Relaxed surfaces of Fe6AlGe (R-3m)

Miller indices refer to the conventional cell with roughly a = 4.1 Å, c = 19.9 Å. A slab's termination, or an adsorbate's site, needn't be the most stable one. Unless it was free, the lattice is the bulk crystal's, which may come from another functional.

A (11-20) slab with CO2H added as an adsorbate (5 Al, 1 C, 30 Fe, 5 Ge, 1 H and 2 O atoms, net moment 76.6 μB), relaxed in r2SCAN with the first 24 atoms held:
44
Lattice="7.0413 0 0 -2.3741 6.6719 0 0 0 22.3172" pbc="T T F"
Ge 2.334 3.336 5.688
Al 0 0 5.788
Fe 2.393 0.83 5.776
Fe -0.038 2.552 5.75
Fe 4.706 4.12 5.75
Fe 2.274 5.842 5.776
Fe 4.716 1.654 5.992
Fe -0.049 5.018 5.992
Fe 1.136 1.662 7.849
Fe 3.532 5.01 7.849
Ge 3.521 0 7.903
Fe 5.861 0.82 7.881
Fe 3.471 2.518 7.859
Al -1.187 3.336 7.884
Fe 1.196 4.154 7.859
Fe -1.194 5.852 7.881
Al 0 0 9.909
Fe 2.34 0.848 9.909
Fe 4.702 1.678 9.909
Fe 0.004 2.502 9.909
Ge 2.334 3.336 9.909
Fe 4.663 4.17 9.909
Fe -0.034 4.994 9.909
Fe 2.327 5.824 9.909
Fe 1.155 1.65 11.92
Fe 1.153 4.17 11.906
Fe 3.524 4.993 11.945
Ge 1.13 6.662 11.886
Fe 5.845 0.82 11.957
Fe 3.494 2.485 11.996
Al 5.844 3.325 11.983
Fe -1.199 5.835 11.957
Fe 4.751 1.664 13.945
Fe -0.022 4.983 13.852
Fe 2.308 5.857 13.948
Al 0.024 0.054 14.031
Fe 2.395 0.859 13.963
Fe 0.06 2.487 13.992
Ge 2.241 3.377 13.999
Fe 4.555 4.234 14.121
C -0.863 2.825 15.614
O 4.891 2.999 15.669
H 0.64 2.654 16.712
O -0.307 2.816 16.827

A (11-20) slab with CO2H added as an adsorbate (5 Al, 1 C, 30 Fe, 5 Ge, 1 H and 2 O atoms, net moment 76.9 μB), relaxed in r2SCAN with the first 24 atoms held:
44
Lattice="7.0413 0 0 -2.3741 6.6719 0 0 0 22.3172" pbc="T T F"
Ge 2.334 3.336 5.688
Al 0 0 5.788
Fe 2.393 0.83 5.776
Fe -0.038 2.552 5.75
Fe 4.706 4.12 5.75
Fe 2.274 5.842 5.776
Fe 4.716 1.654 5.992
Fe -0.049 5.018 5.992
Fe 1.136 1.662 7.849
Fe 3.532 5.01 7.849
Ge 3.521 0 7.903
Fe 5.861 0.82 7.881
Fe 3.471 2.518 7.859
Al -1.187 3.336 7.884
Fe 1.196 4.154 7.859
Fe -1.194 5.852 7.881
Al 0 0 9.909
Fe 2.34 0.848 9.909
Fe 4.702 1.678 9.909
Fe 0.004 2.502 9.909
Ge 2.334 3.336 9.909
Fe 4.663 4.17 9.909
Fe -0.034 4.994 9.909
Fe 2.327 5.824 9.909
Fe 5.72 0.657 11.934
Fe 0.998 1.525 11.95
Fe 3.446 4.842 11.906
Ge 1.016 6.511 11.897
Fe 3.364 2.339 11.956
Al 5.731 3.166 11.954
Fe 1.067 4.019 11.997
Fe -1.293 5.693 11.955
Fe 2.124 0.506 13.927
Fe 4.478 1.335 13.894
Fe -0.336 4.686 13.949
Fe 2.067 5.462 13.878
Al 4.426 6.371 13.99
Fe -0.13 2.185 14.075
Ge 2.118 2.983 14.087
Fe 4.357 3.94 14.06
O 5.285 2.444 15.451
C -1.085 3.585 15.457
O -0.794 3.966 16.719
H -0.308 4.802 16.676

A (11-20) slab (5 Al, 30 Fe and 5 Ge atoms, net moment 78.2 μB), relaxed in r2SCAN with the first 24 atoms held:
40
Lattice="7.0413 0 0 -2.3741 6.6719 0 0 0 22.3172" pbc="T T F"
Ge 2.334 3.336 5.688
Al 0 0 5.788
Fe 2.393 0.83 5.776
Fe -0.038 2.552 5.75
Fe 4.706 4.12 5.75
Fe 2.274 5.842 5.776
Fe 4.716 1.654 5.992
Fe -0.049 5.018 5.992
Fe 1.136 1.662 7.849
Fe 3.532 5.01 7.849
Ge 3.521 0 7.903
Fe 5.861 0.82 7.881
Fe 3.471 2.518 7.859
Al -1.187 3.336 7.884
Fe 1.196 4.154 7.859
Fe -1.194 5.852 7.881
Al 0 0 9.909
Fe 2.34 0.848 9.909
Fe 4.702 1.678 9.909
Fe 0.004 2.502 9.909
Ge 2.334 3.336 9.909
Fe 4.663 4.17 9.909
Fe -0.034 4.994 9.909
Fe 2.327 5.824 9.909
Fe 5.733 0.664 11.929
Al 5.747 3.161 11.936
Fe 3.442 4.883 11.895
Ge 1.005 6.531 11.903
Fe 1.01 1.504 12
Fe 3.348 2.385 11.99
Fe 1.091 4.01 12.008
Fe -1.3 5.682 11.956
Fe 4.536 1.347 13.867
Fe -0.32 4.735 13.917
Fe 2.071 5.488 13.908
Fe 2.18 0.539 14.036
Fe 4.405 3.85 13.957
Al 4.445 6.394 14.037
Fe -0.237 2.266 14.075
Ge 2.092 3.003 14.196

A (11-20) slab with CO2H added as an adsorbate (5 Al, 1 C, 30 Fe, 5 Ge, 1 H and 2 O atoms, net moment 78.2 μB), relaxed in r2SCAN with the first 24 atoms held:
44
Lattice="7.0413 0 0 -2.3741 6.6719 0 0 0 22.3172" pbc="T T F"
Ge 2.334 3.336 5.688
Al 0 0 5.788
Fe 2.393 0.83 5.776
Fe -0.038 2.552 5.75
Fe 4.706 4.12 5.75
Fe 2.274 5.842 5.776
Fe 4.716 1.654 5.992
Fe -0.049 5.018 5.992
Fe 1.136 1.662 7.849
Fe 3.532 5.01 7.849
Ge 3.521 0 7.903
Fe 5.861 0.82 7.881
Fe 3.471 2.518 7.859
Al -1.187 3.336 7.884
Fe 1.196 4.154 7.859
Fe -1.194 5.852 7.881
Al 0 0 9.909
Fe 2.34 0.848 9.909
Fe 4.702 1.678 9.909
Fe 0.004 2.502 9.909
Ge 2.334 3.336 9.909
Fe 4.663 4.17 9.909
Fe -0.034 4.994 9.909
Fe 2.327 5.824 9.909
Fe 5.848 0.822 11.919
Fe 3.493 2.496 11.928
Fe 1.169 4.169 11.928
Fe -1.186 5.843 11.919
Ge 1.144 6.668 11.896
Fe 1.127 1.674 11.983
Al 5.852 3.332 12.022
Fe 3.535 4.991 11.982
Fe 4.695 1.628 13.801
Fe -0.036 5.033 13.802
Al 4.664 6.666 13.944
Fe 2.381 0.83 14.011
Ge 2.328 3.33 13.973
Fe 2.279 5.831 14.01
Fe 0.017 2.493 14.266
Fe 4.64 4.167 14.265
O -0.26 2.706 16.198
O 4.911 3.943 16.197
C 5.845 3.322 16.765
H 5.841 3.318 17.863

A (11-20) slab with CO2H added as an adsorbate (5 Al, 1 C, 30 Fe, 5 Ge, 1 H and 2 O atoms, net moment 77.6 μB), relaxed in r2SCAN with the first 24 atoms held:
44
Lattice="7.0413 0 0 -2.3741 6.6719 0 0 0 22.3172" pbc="T T F"
Ge 2.334 3.336 5.688
Al 0 0 5.788
Fe 2.393 0.83 5.776
Fe -0.038 2.552 5.75
Fe 4.706 4.12 5.75
Fe 2.274 5.842 5.776
Fe 4.716 1.654 5.992
Fe -0.049 5.018 5.992
Fe 1.136 1.662 7.849
Fe 3.532 5.01 7.849
Ge 3.521 0 7.903
Fe 5.861 0.82 7.881
Fe 3.471 2.518 7.859
Al -1.187 3.336 7.884
Fe 1.196 4.154 7.859
Fe -1.194 5.852 7.881
Al 0 0 9.909
Fe 2.34 0.848 9.909
Fe 4.702 1.678 9.909
Fe 0.004 2.502 9.909
Ge 2.334 3.336 9.909
Fe 4.663 4.17 9.909
Fe -0.034 4.994 9.909
Fe 2.327 5.824 9.909
Fe 5.701 0.649 11.903
Fe 3.356 2.326 11.909
Al 5.721 3.176 11.945
Fe 1.08 3.98 11.942
Fe 3.441 4.816 11.931
Ge 0.954 6.495 11.946
Fe 0.995 1.479 12.039
Fe -1.347 5.69 11.985
Fe 4.501 1.405 13.805
Fe -0.154 4.759 13.845
Fe 2.138 5.497 13.878
Al 4.335 6.491 14.043
Fe 2.173 0.483 14.136
Fe -0.216 2.335 14.053
Ge 2.187 3.001 14.056
Fe 4.467 3.921 14.1
O -1.208 4.402 15.525
O 0.764 0.003 15.592
C -0.758 5.641 15.751
H -0.061 5.739 16.582
